Relaxed structures from a DFT study of an adlayer of atomic N on Al-terminated Al3Ti(110)

They can include metastable forms and reference structures, such as a clean host or a free molecule. Learned potentials proposed many of the starting structures, and made any amorphous part.

A slab (Al66N21Ti18), relaxed in rev-vdW-DF2 with the first 48 atoms held:
105
Lattice="10.842 0 0 -2.7105 12.9145 0 0 0 22.5" pbc="T T F"
Al 1.355 2.152 6
Al 4.066 2.152 6
Al 6.776 2.152 6
Al 9.487 2.152 6
Al -1.355 6.457 6
Al 1.355 6.457 6
Al 4.066 6.457 6
Al 6.776 6.457 6
Al -1.355 10.762 6
Al 1.355 10.762 6
Al 4.066 10.762 6
Al 6.776 10.762 6
Al 0 0 7.355
Ti 2.711 0 7.355
Al 5.421 0 7.355
Ti 8.132 0 7.355
Ti 0 4.305 7.355
Al 2.71 4.305 7.355
Ti 5.421 4.305 7.355
Al 8.132 4.305 7.355
Al 0 8.61 7.355
Ti 2.711 8.61 7.355
Al 5.421 8.61 7.355
Ti 8.131 8.61 7.355
Al 1.355 2.152 8.71
Al 4.066 2.152 8.71
Al 6.776 2.152 8.71
Al 9.487 2.152 8.71
Al -1.355 6.457 8.71
Al 1.355 6.457 8.71
Al 4.066 6.457 8.71
Al 6.776 6.457 8.71
Al -1.355 10.762 8.71
Al 1.355 10.762 8.71
Al 4.066 10.762 8.71
Al 6.776 10.762 8.71
Ti 0 0 10.066
Al 2.711 0 10.066
Ti 5.421 0 10.066
Al 8.132 0 10.066
Al 0 4.305 10.066
Ti 2.71 4.305 10.066
Al 5.421 4.305 10.066
Ti 8.132 4.305 10.066
Ti 0 8.61 10.066
Al 2.711 8.61 10.066
Ti 5.421 8.61 10.066
Al 8.131 8.61 10.066
Al 4.023 2.141 11.406
Al 1.276 2.192 11.374
Al 1.227 6.382 11.415
Al 3.913 6.492 11.401
Al 6.594 6.468 11.384
Al 9.372 6.491 11.394
Al -1.498 10.723 11.388
Al 3.982 10.734 11.428
Al 1.201 10.767 11.365
Al 9.388 2.016 11.476
Al 6.726 2.185 11.459
Al 6.667 10.925 11.517
Al 2.618 12.703 12.712
Ti 2.741 0.068 12.799
Al 7.88 4.548 12.778
Ti 2.541 8.653 12.798
Al 10.582 0.066 12.875
Ti -0.142 4.205 12.865
Ti 5.29 4.316 12.875
Ti 7.986 8.549 12.851
Al -0.252 8.576 12.857
Al 5.152 8.647 12.918
Al 2.494 4.284 12.986
N 4.161 1.341 13.188
N 1.229 2.852 13.21
N 1.152 5.658 13.216
N 6.465 5.793 13.246
N 9.304 7.158 13.234
N 3.812 7.251 13.185
N -1.557 9.967 13.169
N 1.122 11.443 13.198
N 9.338 1.407 13.348
N 6.738 2.944 13.321
N 3.839 10.035 13.271
N 6.744 11.543 13.354
N 1.233 0.029 14.081
N 9.207 4.319 14.114
N 1.13 8.581 14.147
N 3.895 4.434 14.247
N 6.543 8.631 14.193
N 3.692 12.884 14.206
Al 5.7 1.728 14.499
Al 8.44 2.628 14.455
Ti 5.562 12.83 14.493
Al 1.416 1.784 14.75
Al -1.484 11.122 14.712
Al 3.951 6.261 14.81
Al 1.036 6.759 14.8
Al 1.19 10.387 14.841
Al 9.235 6.078 14.943
Al 6.684 10.374 14.858
Al 6.561 6.862 14.987
Al 3.682 11.059 14.975
Al 3.783 3.006 15.575
N 5.383 11.343 15.671
N 7.893 6.401 16.034
N 2.21 2.483 16.128

A slab (Al66N23Ti18), relaxed in rev-vdW-DF2 with the first 48 atoms held:
107
Lattice="10.842 0 0 -2.7105 12.9145 0 0 0 22.5" pbc="T T F"
Al 1.355 2.152 6
Al 4.066 2.152 6
Al 6.776 2.152 6
Al 9.487 2.152 6
Al -1.355 6.457 6
Al 1.355 6.457 6
Al 4.066 6.457 6
Al 6.776 6.457 6
Al -1.355 10.762 6
Al 1.355 10.762 6
Al 4.066 10.762 6
Al 6.776 10.762 6
Al 0 0 7.355
Ti 2.711 0 7.355
Al 5.421 0 7.355
Ti 8.132 0 7.355
Ti 0 4.305 7.355
Al 2.71 4.305 7.355
Ti 5.421 4.305 7.355
Al 8.132 4.305 7.355
Al 0 8.61 7.355
Ti 2.711 8.61 7.355
Al 5.421 8.61 7.355
Ti 8.131 8.61 7.355
Al 1.355 2.152 8.71
Al 4.066 2.152 8.71
Al 6.776 2.152 8.71
Al 9.487 2.152 8.71
Al -1.355 6.457 8.71
Al 1.355 6.457 8.71
Al 4.066 6.457 8.71
Al 6.776 6.457 8.71
Al -1.355 10.762 8.71
Al 1.355 10.762 8.71
Al 4.066 10.762 8.71
Al 6.776 10.762 8.71
Ti 0 0 10.066
Al 2.711 0 10.066
Ti 5.421 0 10.066
Al 8.132 0 10.066
Al 0 4.305 10.066
Ti 2.71 4.305 10.066
Al 5.421 4.305 10.066
Ti 8.132 4.305 10.066
Ti 0 8.61 10.066
Al 2.711 8.61 10.066
Ti 5.421 8.61 10.066
Al 8.131 8.61 10.066
Al 9.397 2.108 11.203
Al 6.706 2.082 11.343
Al 1.29 2.138 11.36
Al 1.17 6.383 11.438
Al 9.297 6.522 11.367
Al 4.05 10.686 11.436
Al 1.305 10.775 11.355
Al 6.709 10.869 11.394
Al 3.875 6.427 11.487
Al -1.411 10.843 11.473
Al 4.012 1.966 11.613
Al 6.626 6.386 11.678
Al -0.517 8.587 12.637
Al -0.047 0.225 12.735
Al 2.536 4.127 12.697
Ti -0.147 4.231 12.729
Al 7.787 4.184 12.71
Al 2.429 12.736 12.709
Ti 2.436 8.596 12.831
N 8.773 7.579 12.969
N 6.477 2.864 13.054
N 1.142 2.839 13.166
N 3.943 9.802 13.179
N 1.062 5.649 13.328
N 3.632 7.093 13.341
Al 5.123 8.241 13.316
Ti 7.762 9.361 13.372
N -1.282 10.254 13.391
N 4.168 1.286 13.597
N 6.791 5.59 13.566
N 1.559 11.295 13.642
N 9.285 0.657 13.782
N 9.162 3.865 13.909
N 3.857 12.756 14.001
N 0.8 8.454 14.066
Ti 5.741 11.937 14.132
N 1.192 0.253 14.204
Ti 5.566 4.196 14.215
N 3.582 4.309 14.243
Al 6.031 1.57 14.331
Al 7.966 6.774 14.46
Al 0.366 10.182 14.497
Al 3.306 11.025 14.526
Al 9.398 2.199 14.639
Al 2.729 5.979 14.598
N 6.538 8.218 14.635
Ti 0.288 12.882 14.699
Al 0.347 6.814 14.849
Al 1.171 2.09 14.943
N 7.313 10.822 14.902
Al -1.854 11.441 14.918
Al 3.723 2.608 15.125
N 9.519 6.271 15.503
N 5.539 2.864 15.567
Al 9.874 4.497 15.556
Al 6.096 9.705 15.654
N 4.712 10.822 15.663
N -0.206 11.363 15.754
N -0.251 2.814 15.895

A slab (Al66N23Ti18), relaxed in rev-vdW-DF2 with the first 48 atoms held:
107
Lattice="10.842 0 0 -2.7105 12.9145 0 0 0 22.5" pbc="T T F"
Al 1.355 2.152 6
Al 4.066 2.152 6
Al 6.776 2.152 6
Al 9.487 2.152 6
Al -1.355 6.457 6
Al 1.355 6.457 6
Al 4.066 6.457 6
Al 6.776 6.457 6
Al -1.355 10.762 6
Al 1.355 10.762 6
Al 4.066 10.762 6
Al 6.776 10.762 6
Al 0 0 7.355
Ti 2.711 0 7.355
Al 5.421 0 7.355
Ti 8.132 0 7.355
Ti 0 4.305 7.355
Al 2.71 4.305 7.355
Ti 5.421 4.305 7.355
Al 8.132 4.305 7.355
Al 0 8.61 7.355
Ti 2.711 8.61 7.355
Al 5.421 8.61 7.355
Ti 8.131 8.61 7.355
Al 1.355 2.152 8.71
Al 4.066 2.152 8.71
Al 6.776 2.152 8.71
Al 9.487 2.152 8.71
Al -1.355 6.457 8.71
Al 1.355 6.457 8.71
Al 4.066 6.457 8.71
Al 6.776 6.457 8.71
Al -1.355 10.762 8.71
Al 1.355 10.762 8.71
Al 4.066 10.762 8.71
Al 6.776 10.762 8.71
Ti 0 0 10.066
Al 2.711 0 10.066
Ti 5.421 0 10.066
Al 8.132 0 10.066
Al 0 4.305 10.066
Ti 2.71 4.305 10.066
Al 5.421 4.305 10.066
Ti 8.132 4.305 10.066
Ti 0 8.61 10.066
Al 2.711 8.61 10.066
Ti 5.421 8.61 10.066
Al 8.131 8.61 10.066
Al 1.278 6.463 11.21
Al 6.814 10.757 11.252
Al 6.615 2.087 11.381
Al 6.715 6.422 11.41
Al 3.945 6.52 11.368
Al 4.099 10.766 11.436
Al 1.372 10.901 11.446
Al 3.865 2.068 11.467
Al 1.182 2.21 11.487
Al 9.42 6.424 11.505
Al -1.341 10.731 11.487
Al 9.33 2.025 11.569
Al 5.12 0.103 12.713
Al 7.946 4.102 12.692
Al 2.239 4.435 12.836
Ti 5.294 4.381 12.761
Al 5.226 8.431 12.765
Al 7.614 12.896 12.847
Ti 2.561 8.762 12.884
Ti 8.213 8.618 12.965
N 6.488 2.911 13.101
N 1.008 3.071 13.225
N 6.679 5.648 13.23
N 3.765 7.235 13.171
N 3.844 1.346 13.265
N -1.417 10.032 13.321
N 4.152 10.035 13.275
N 9.155 1.329 13.426
N 9.32 7.057 13.452
N 1.572 11.393 13.557
Al 0.332 7.111 13.704
N 1.09 0.163 13.847
N 6.423 0.201 14.07
N 3.743 4.337 14.083
N 6.982 11.557 14.132
N 6.47 8.542 14.217
N 1.245 8.594 14.2
N 8.959 4.264 14.267
N 1.378 5.68 14.316
Al 0.291 10.133 14.283
Ti 0.061 4.193 14.513
Al 8.176 5.944 14.512
Al 3.31 11.285 14.492
Ti 0.129 12.816 14.463
Al 3.211 6.2 14.622
Al 5.776 10.225 14.596
Al -2.056 11.342 14.586
Al 1.081 1.831 14.709
Al 3.647 2.488 14.723
Al 6.381 1.996 14.758
Ti 5.462 12.861 14.769
Al 9.018 2.482 14.985
Al 6.134 7.05 15.341
N -0.442 11.305 15.501
N -0.11 2.785 15.713
Al 4.884 4.513 15.732
N 4.744 11.269 15.667
N 5.131 2.749 15.85
N 4.579 6.281 15.911

A slab (Al66N23Ti18), relaxed in rev-vdW-DF2 with the first 48 atoms held:
107
Lattice="10.842 0 0 -2.7105 12.9145 0 0 0 22.5" pbc="T T F"
Al 1.355 2.152 6
Al 4.066 2.152 6
Al 6.776 2.152 6
Al 9.487 2.152 6
Al -1.355 6.457 6
Al 1.355 6.457 6
Al 4.066 6.457 6
Al 6.776 6.457 6
Al -1.355 10.762 6
Al 1.355 10.762 6
Al 4.066 10.762 6
Al 6.776 10.762 6
Al 0 0 7.355
Ti 2.711 0 7.355
Al 5.421 0 7.355
Ti 8.132 0 7.355
Ti 0 4.305 7.355
Al 2.71 4.305 7.355
Ti 5.421 4.305 7.355
Al 8.132 4.305 7.355
Al 0 8.61 7.355
Ti 2.711 8.61 7.355
Al 5.421 8.61 7.355
Ti 8.131 8.61 7.355
Al 1.355 2.152 8.71
Al 4.066 2.152 8.71
Al 6.776 2.152 8.71
Al 9.487 2.152 8.71
Al -1.355 6.457 8.71
Al 1.355 6.457 8.71
Al 4.066 6.457 8.71
Al 6.776 6.457 8.71
Al -1.355 10.762 8.71
Al 1.355 10.762 8.71
Al 4.066 10.762 8.71
Al 6.776 10.762 8.71
Ti 0 0 10.066
Al 2.711 0 10.066
Ti 5.421 0 10.066
Al 8.132 0 10.066
Al 0 4.305 10.066
Ti 2.71 4.305 10.066
Al 5.421 4.305 10.066
Ti 8.132 4.305 10.066
Ti 0 8.61 10.066
Al 2.711 8.61 10.066
Ti 5.421 8.61 10.066
Al 8.131 8.61 10.066
Al -1.419 10.776 11.331
Al 3.985 2.101 11.42
Al 9.35 2.105 11.396
Al 1.265 2.204 11.4
Al 6.676 2.188 11.412
Al 1.197 6.431 11.399
Al 6.597 6.408 11.419
Al 3.905 6.534 11.436
Al 9.275 6.457 11.394
Al 1.236 10.744 11.37
Al 4.031 10.69 11.393
Al 6.73 10.881 11.417
Al 10.69 0.152 12.757
Ti -0.16 4.304 12.84
Al -0.345 8.39 12.767
Ti 7.957 8.889 12.759
Al 2.556 12.565 12.769
Ti 0.025 12.907 12.832
Al 2.435 4.303 12.884
Ti 5.233 4.352 12.941
Ti 2.469 8.755 12.911
Al 7.853 4.235 13.012
Al 5.143 8.578 12.978
Ti 5.377 12.769 12.989
N 8.962 7.284 13.129
N -1.346 10.05 13.141
N 4.158 1.225 13.154
N 9.239 1.349 13.23
N 1.149 2.921 13.211
N 6.522 2.879 13.212
N 1.096 5.737 13.21
N 6.58 5.68 13.228
N 3.782 7.291 13.242
N 3.901 10.076 13.271
N 1.191 11.319 13.292
N 7.005 11.403 13.555
N 1.236 0.163 14.009
N 3.805 12.867 14.136
N 9.283 4.139 14.209
N 3.741 4.472 14.234
N 0.952 8.507 14.155
N 6.606 8.55 14.154
Al 5.693 1.663 14.435
Al 7.429 6.865 14.478
Al 0.224 10.207 14.567
Al -2.03 11.376 14.56
Al 9.499 2.382 14.783
Al 3.395 6.248 14.764
Al 0.878 6.726 14.92
Al 3.92 11.144 14.875
Al 1.281 1.854 14.962
Al 6.356 10.167 15.044
Al 3.597 3.032 15.52
Al 9.519 5.472 15.608
N -1.025 10.591 15.797
N -0.163 1.991 16.005
N 5.122 2.304 15.976
N 7.971 6.19 16.016
N 5.026 10.58 16.084

A slab (Al66N23Ti18), relaxed in rev-vdW-DF2 with the first 48 atoms held:
107
Lattice="10.842 0 0 -2.7105 12.9145 0 0 0 22.5" pbc="T T F"
Al 1.355 2.152 6
Al 4.066 2.152 6
Al 6.776 2.152 6
Al 9.487 2.152 6
Al -1.355 6.457 6
Al 1.355 6.457 6
Al 4.066 6.457 6
Al 6.776 6.457 6
Al -1.355 10.762 6
Al 1.355 10.762 6
Al 4.066 10.762 6
Al 6.776 10.762 6
Al 0 0 7.355
Ti 2.711 0 7.355
Al 5.421 0 7.355
Ti 8.132 0 7.355
Ti 0 4.305 7.355
Al 2.71 4.305 7.355
Ti 5.421 4.305 7.355
Al 8.132 4.305 7.355
Al 0 8.61 7.355
Ti 2.711 8.61 7.355
Al 5.421 8.61 7.355
Ti 8.131 8.61 7.355
Al 1.355 2.152 8.71
Al 4.066 2.152 8.71
Al 6.776 2.152 8.71
Al 9.487 2.152 8.71
Al -1.355 6.457 8.71
Al 1.355 6.457 8.71
Al 4.066 6.457 8.71
Al 6.776 6.457 8.71
Al -1.355 10.762 8.71
Al 1.355 10.762 8.71
Al 4.066 10.762 8.71
Al 6.776 10.762 8.71
Ti 0 0 10.066
Al 2.711 0 10.066
Ti 5.421 0 10.066
Al 8.132 0 10.066
Al 0 4.305 10.066
Ti 2.71 4.305 10.066
Al 5.421 4.305 10.066
Ti 8.132 4.305 10.066
Ti 0 8.61 10.066
Al 2.711 8.61 10.066
Ti 5.421 8.61 10.066
Al 8.131 8.61 10.066
Al 6.719 2.074 11.282
Al 9.277 6.451 11.333
Al 9.428 2.1 11.388
Al 1.205 6.316 11.42
Al 6.571 6.468 11.414
Al 3.808 6.672 11.377
Al 3.996 10.732 11.367
Al 6.691 10.685 11.399
Al 1.268 10.93 11.376
Al -1.404 10.672 11.482
Al 1.365 2.285 11.741
Al 4.082 1.961 11.847
N 5.771 3.035 12.64
Al 7.502 4.235 12.66
Al -0.217 8.302 12.749
Ti -0.227 4.296 12.801
Ti 4.789 4.69 12.821
Ti 2.536 8.874 12.773
Ti 5.453 12.745 12.769
Ti 7.999 8.664 12.933
Al 8.078 12.634 12.882
N 9.426 1.174 13.077
Al 5.137 8.444 13.095
Al 2.56 12.746 13.128
N 6.371 5.723 13.235
N 9.211 7.139 13.166
N 3.987 10.034 13.244
N 1.152 11.445 13.23
N 1.009 5.702 13.262
N 3.57 7.256 13.287
N -1.329 9.868 13.301
N 6.682 11.279 13.304
N 0.902 2.957 13.689
N 4.109 1.19 13.795
N 8.989 4.208 13.83
N 1.092 8.565 14.127
Ti 0.021 12.817 14.284
N 4.152 12.79 14.302
N 3.894 4.096 14.409
Al 2.011 4.333 14.395
Al 1.879 6.904 14.438
N 6.598 8.409 14.358
Al 0.297 10.221 14.389
N 0.762 0.193 14.513
Al 5.078 2.628 14.468
Al 9.021 5.945 14.506
Al -0.355 1.803 14.579
Al 4.403 10.996 14.8
Al 6.775 10.224 15.016
Al 6.431 6.518 15.087
Al 7.606 1.309 15.331
N 6.519 2.737 15.511
Al 8.089 3.754 15.62
Al 4.04 5.582 15.665
N 2.219 5.691 15.723
N -0.111 11.479 15.651
Al -1.953 11.587 15.653
N 9.172 2.145 15.806
N 7.892 5.662 15.86

A slab (Al66N23Ti18), relaxed in rev-vdW-DF2 with the first 48 atoms held:
107
Lattice="10.842 0 0 -2.7105 12.9145 0 0 0 22.5" pbc="T T F"
Al 1.355 2.152 6
Al 4.066 2.152 6
Al 6.776 2.152 6
Al 9.487 2.152 6
Al -1.355 6.457 6
Al 1.355 6.457 6
Al 4.066 6.457 6
Al 6.776 6.457 6
Al -1.355 10.762 6
Al 1.355 10.762 6
Al 4.066 10.762 6
Al 6.776 10.762 6
Al 0 0 7.355
Ti 2.711 0 7.355
Al 5.421 0 7.355
Ti 8.132 0 7.355
Ti 0 4.305 7.355
Al 2.71 4.305 7.355
Ti 5.421 4.305 7.355
Al 8.132 4.305 7.355
Al 0 8.61 7.355
Ti 2.711 8.61 7.355
Al 5.421 8.61 7.355
Ti 8.131 8.61 7.355
Al 1.355 2.152 8.71
Al 4.066 2.152 8.71
Al 6.776 2.152 8.71
Al 9.487 2.152 8.71
Al -1.355 6.457 8.71
Al 1.355 6.457 8.71
Al 4.066 6.457 8.71
Al 6.776 6.457 8.71
Al -1.355 10.762 8.71
Al 1.355 10.762 8.71
Al 4.066 10.762 8.71
Al 6.776 10.762 8.71
Ti 0 0 10.066
Al 2.711 0 10.066
Ti 5.421 0 10.066
Al 8.132 0 10.066
Al 0 4.305 10.066
Ti 2.71 4.305 10.066
Al 5.421 4.305 10.066
Ti 8.132 4.305 10.066
Ti 0 8.61 10.066
Al 2.711 8.61 10.066
Ti 5.421 8.61 10.066
Al 8.131 8.61 10.066
Al 3.956 2.059 11.433
Al 9.392 2.127 11.405
Al 1.268 2.176 11.415
Al 6.654 2.168 11.4
Al 1.225 6.39 11.415
Al 6.637 6.437 11.409
Al 3.921 6.532 11.445
Al 9.36 6.469 11.406
Al -1.463 10.693 11.417
Al 1.237 10.831 11.352
Al 3.982 10.784 11.362
Al 6.661 10.776 11.422
Ti 2.546 8.864 12.74
Ti 8.062 0.031 12.805
Al 7.887 4.24 12.817
Ti 5.316 4.298 12.824
Ti 7.989 8.608 12.847
Al 7.893 12.837 12.845
Ti -0.092 4.299 12.921
Al -0.237 8.5 12.937
Ti -0.112 12.792 12.898
Al 2.518 12.846 12.94
Al 2.523 4.266 12.982
Al 5.117 8.596 13.014
N 3.876 1.294 13.249
N 9.357 1.42 13.225
N 1.253 2.853 13.237
N 6.582 2.86 13.219
N 1.225 5.676 13.243
N 6.592 5.702 13.208
N 9.293 7.168 13.235
N 3.641 7.343 13.184
N -1.503 9.987 13.243
N 3.944 10.12 13.204
N 1.291 11.379 13.242
N 6.589 11.47 13.248
N 9.213 4.33 14.13
N 1.206 8.561 14.137
N -1.601 12.88 14.128
N 6.653 0.004 14.154
N 3.938 4.158 14.191
N 6.588 8.494 14.184
Al 2.058 6.881 14.499
Al 0.869 1.724 14.714
Al 4.173 2.397 14.748
Al 8.911 6.081 14.753
Al 0.899 10.293 14.776
Al 4.206 11.184 14.764
Al 6.426 6.694 14.92
Al 6.703 1.754 14.993
Al 9.225 2.581 14.97
Al 6.659 10.277 15
Al -1.629 11.131 14.97
Al 4.19 5.475 15.603
N 5.307 2.093 16.04
N -0.17 2.357 15.964
N 2.654 6.217 16.021
N 5.219 10.497 16.007
N -0.2 10.896 15.982

A slab (Al66N23Ti18), relaxed in rev-vdW-DF2 with the first 48 atoms held:
107
Lattice="10.842 0 0 -2.7105 12.9145 0 0 0 22.5" pbc="T T F"
Al 1.355 2.152 6
Al 4.066 2.152 6
Al 6.776 2.152 6
Al 9.487 2.152 6
Al -1.355 6.457 6
Al 1.355 6.457 6
Al 4.066 6.457 6
Al 6.776 6.457 6
Al -1.355 10.762 6
Al 1.355 10.762 6
Al 4.066 10.762 6
Al 6.776 10.762 6
Al 0 0 7.355
Ti 2.711 0 7.355
Al 5.421 0 7.355
Ti 8.132 0 7.355
Ti 0 4.305 7.355
Al 2.71 4.305 7.355
Ti 5.421 4.305 7.355
Al 8.132 4.305 7.355
Al 0 8.61 7.355
Ti 2.711 8.61 7.355
Al 5.421 8.61 7.355
Ti 8.131 8.61 7.355
Al 1.355 2.152 8.71
Al 4.066 2.152 8.71
Al 6.776 2.152 8.71
Al 9.487 2.152 8.71
Al -1.355 6.457 8.71
Al 1.355 6.457 8.71
Al 4.066 6.457 8.71
Al 6.776 6.457 8.71
Al -1.355 10.762 8.71
Al 1.355 10.762 8.71
Al 4.066 10.762 8.71
Al 6.776 10.762 8.71
Ti 0 0 10.066
Al 2.711 0 10.066
Ti 5.421 0 10.066
Al 8.132 0 10.066
Al 0 4.305 10.066
Ti 2.71 4.305 10.066
Al 5.421 4.305 10.066
Ti 8.132 4.305 10.066
Ti 0 8.61 10.066
Al 2.711 8.61 10.066
Ti 5.421 8.61 10.066
Al 8.131 8.61 10.066
Al 3.965 10.809 11.232
Al 9.391 2.063 11.403
Al 1.237 2.202 11.408
Al 3.975 2.271 11.44
Al 6.686 2.337 11.443
Al 6.791 6.192 11.368
Al 1.284 6.393 11.434
Al 3.936 6.356 11.402
Al 9.447 6.503 11.387
Al 1.275 10.769 11.426
Al -1.463 10.707 11.541
Al 6.729 10.955 11.745
N 5.226 9.667 12.086
Al 5.141 0.019 12.559
Al 5.612 7.843 12.748
Al -0.06 8.565 12.74
Ti -0.051 4.212 12.817
Ti 2.574 0.284 12.858
Al 7.811 4.327 12.866
Ti 2.943 8.788 12.884
Ti 7.909 0.088 12.95
Al 2.591 4.241 12.99
Ti 8.236 8.671 13.117
N 9.199 1.411 13.224
N 4.04 1.505 13.25
N 1.208 5.59 13.212
N -1.403 7.171 13.196
N 3.944 7.158 13.174
N 1.152 11.646 13.189
N 1.244 2.777 13.329
N 6.537 2.993 13.284
N 6.649 5.81 13.319
N -1.247 9.967 13.435
N 6.442 11.606 13.689
N 1.347 8.412 13.854
N 6.27 0.001 14.132
N 9.285 4.283 14.127
Al 5.442 10.069 14.061
N 6.565 8.549 14.222
Al 10.364 0.016 14.326
Al 5.657 1.746 14.374
N -1.253 12.746 14.354
Ti 5.568 4.348 14.533
N 3.662 4.582 14.493
N 3.631 9.883 14.495
Al -0.164 11.067 14.558
Al 9.444 2.529 14.678
Al 2.523 11.401 14.681
Al 9.34 6.117 14.84
Al 1.083 6.722 14.769
Al 3.833 6.462 14.975
Al 6.74 6.805 15.025
Al 1.347 1.729 15.067
Al 2.148 9.016 15.52
N 10.46 1.405 15.616
Al 3.496 3.048 15.657
N 1.211 10.632 15.738
N 5.325 2.883 15.754
N 2.472 7.205 15.917
